Relaxed surfaces of RuB4 (Pmmn)

Miller indices refer to the conventional cell with roughly a = 2.9 Å, b = 7.1 Å, c = 4.0 Å. A slab's termination, or an adsorbate's site, needn't be the most stable one. Unless it was free, the lattice is the bulk crystal's, which may come from another functional.

A (110) slab (32 B and 8 Ru atoms), relaxed in r2SCAN:
40
Lattice="3.9873 0 0 0 7.6113 0 0 0 23.9727" pbc="T T F"
B 0.691 0.606 7.483
B 3.296 4.412 7.483
B 1.963 1.65 7.733
B 2.024 5.456 7.733
Ru 3.951 2.49 8.057
Ru 0.036 6.296 8.057
B 2.056 3.421 8.38
B 1.931 7.227 8.38
B 3.222 0.615 8.677
B 0.765 4.421 8.677
B 3.205 3.233 9.916
B 0.782 7.039 9.916
B 2.092 0.373 10.237
B 1.896 4.179 10.237
Ru 0.007 1.368 10.666
Ru 3.98 5.173 10.666
B 2.054 2.344 11.072
B 1.934 6.15 11.072
B 0.743 3.298 11.431
B 3.244 7.104 11.431
B 3.244 2.146 12.541
B 0.743 5.951 12.541
B 1.934 3.1 12.9
B 2.054 6.906 12.9
Ru 0.007 0.271 13.307
Ru 3.98 4.076 13.307
B 2.092 1.265 13.736
B 1.896 5.071 13.736
B 0.782 2.211 14.057
B 3.205 6.016 14.057
B 3.222 1.023 15.295
B 0.765 4.829 15.295
B 1.931 2.023 15.592
B 2.056 5.829 15.592
Ru 0.036 2.954 15.915
Ru 3.951 6.759 15.915
B 2.024 3.794 16.24
B 1.963 7.599 16.24
B 0.691 1.032 16.489
B 3.296 4.838 16.489

A (100) slab (32 B and 8 Ru atoms), relaxed in r2SCAN:
40
Lattice="3.9873 0 0 0 7.0487 0 0 0 24.4718" pbc="T T F"
B 2.124 4.392 7.244
B 2.124 6.181 7.244
Ru 0.137 5.287 7.27
B 3.386 0.216 7.423
B 3.386 3.309 7.423
B 2.137 0.76 8.631
B 2.137 2.764 8.631
B 0.843 3.807 8.552
B 0.843 6.766 8.552
Ru 0.067 1.762 8.695
Ru 0.037 5.287 10.049
B 3.263 0.323 10.139
B 3.263 3.202 10.139
B 1.954 4.211 10.053
B 1.954 6.362 10.053
B 2.064 0.702 11.535
B 2.064 2.822 11.535
B 0.758 3.844 11.483
B 0.758 6.729 11.483
Ru 0.014 1.762 11.558
B 1.923 4.227 12.936
Ru 3.974 5.287 12.914
B 1.923 6.346 12.936
B 3.229 0.32 12.989
B 3.229 3.205 12.989
B 0.724 3.847 14.333
B 0.724 6.726 14.333
B 2.033 0.687 14.419
Ru 3.95 1.762 14.422
B 2.033 2.837 14.419
B 1.85 4.284 15.841
Ru 3.92 5.287 15.777
B 1.85 6.289 15.841
B 3.144 0.283 15.92
B 3.144 3.241 15.92
B 0.601 3.74 17.049
B 0.601 6.833 17.049
B 1.863 0.868 17.228
Ru 3.85 1.762 17.202
B 1.863 2.656 17.228

A (001) slab (24 B and 6 Ru atoms), relaxed in r2SCAN with the first 10 atoms held:
30
Lattice="2.8719 0 0 0 7.0487 0 0 0 25.2111" pbc="T T F"
B 2.154 0.68 11.197
B 2.154 2.844 11.197
B 0.718 4.204 11.335
B 0.718 6.369 11.335
B 2.154 3.848 12.506
B 2.154 6.725 12.506
Ru 2.154 1.762 13.259
Ru 0.718 5.287 13.261
B 0.718 0.323 14.014
B 0.718 3.201 14.014
B 2.154 0.915 7.208
B 2.154 2.609 7.208
B 0.718 0.117 7.612
B 0.718 3.408 7.612
B 2.154 3.913 8.3
B 2.154 6.66 8.3
Ru 0.718 5.287 9.202
Ru 2.154 1.762 9.302
B 0.718 0.327 10.063
B 0.718 3.197 10.063
B 2.154 0.632 15.166
B 2.154 2.892 15.166
B 0.718 4.269 15.293
B 0.718 6.304 15.293
B 2.154 3.84 16.584
B 2.154 6.733 16.584
Ru 2.154 1.762 17.111
Ru 0.718 5.287 17.193
B 0.718 0.278 17.622
B 0.718 3.246 17.622

A (120) slab (80 B and 20 Ru atoms), relaxed in r2SCAN with the first 38 atoms held:
100
Lattice="7.9746 0 0 0 9.0926 0 0 0 25.5517" pbc="T T F"
B 0.754 6.574 10.775
B 4.741 6.574 10.775
Ru 3.986 4.552 10.979
Ru 7.973 4.552 10.979
B 0.754 2.529 11.183
B 4.741 2.529 11.183
B 2.062 7.352 11.409
B 6.05 7.352 11.409
B 1.925 5.391 11.663
B 5.912 5.391 11.663
B 3.233 1.121 11.888
B 7.221 1.121 11.888
Ru 0.001 8.191 12.092
Ru 3.988 8.191 12.092
B 3.233 6.168 12.296
B 7.221 6.168 12.296
B 1.925 1.899 12.522
B 5.912 1.899 12.522
B 2.062 9.03 12.776
B 6.05 9.03 12.776
B 0.754 4.76 13.001
B 4.741 4.76 13.001
Ru 3.986 2.737 13.205
Ru 7.973 2.737 13.205
B 0.754 0.715 13.41
B 4.741 0.715 13.41
B 2.062 5.538 13.635
B 6.05 5.538 13.635
B 1.925 3.576 13.889
B 5.912 3.576 13.889
B 3.233 8.399 14.114
B 7.221 8.399 14.114
Ru 0.001 6.377 14.319
Ru 3.988 6.377 14.319
B 3.233 4.354 14.523
B 7.221 4.354 14.523
B 1.925 0.084 14.748
B 5.912 0.084 14.748
B 6.051 1.801 7.457
B 4.897 0.645 7.664
Ru 7.87 2.739 7.695
B 3.325 4.635 7.712
B 7.298 4.675 7.733
Ru 4.006 2.666 7.752
B 3.214 0.651 7.919
B 6.018 3.467 8.157
B 2.056 3.558 8.309
B 2.051 5.556 8.3
B 6.011 5.621 8.278
B 4.654 8.343 8.54
Ru 0.03 6.332 8.794
Ru 4.031 6.321 8.801
B 0.695 8.303 8.813
B 0.749 4.337 8.883
B 4.775 4.344 8.859
B 2.043 0.158 9.041
B 5.971 0.152 9.169
B 1.972 7.165 9.308
B 5.909 7.215 9.282
B 3.2 2.894 9.678
B 7.231 2.898 9.696
Ru 3.995 0.897 9.937
Ru 7.941 0.901 9.893
B 3.272 7.95 10.044
B 7.198 8.022 9.973
B 1.917 3.724 10.291
B 5.903 3.722 10.307
B 2.032 1.699 10.527
B 6.033 1.698 10.541
B 2.044 7.163 14.942
B 6.045 7.198 15.004
B 0.782 2.994 15.208
B 4.788 2.923 15.338
Ru 3.964 0.939 15.385
Ru 7.963 0.934 15.393
B 0.722 8.036 15.567
B 4.755 8.04 15.621
B 6.055 3.788 15.911
B 1.935 1.815 16.031
B 2.051 3.764 15.98
B 6.036 1.886 16.273
B 3.136 6.653 16.42
Ru 3.939 4.649 16.493
Ru 7.958 4.623 16.511
B 7.226 6.561 16.457
B 3.312 2.603 16.709
B 5.923 5.356 16.979
B 5.894 7.398 16.951
B 1.987 5.378 17.068
B 0.968 1.109 17.503
B 2.706 1.19 17.537
B 4.38 1.426 17.52
B 7.331 1.372 17.534
Ru 0.026 8.221 17.524
B 4.656 6.309 17.576
B 1.976 7.296 17.625
Ru 3.935 8.288 17.585
B 0.645 6.228 17.665
B 5.853 1.023 17.949
B 1.926 8.93 18.116
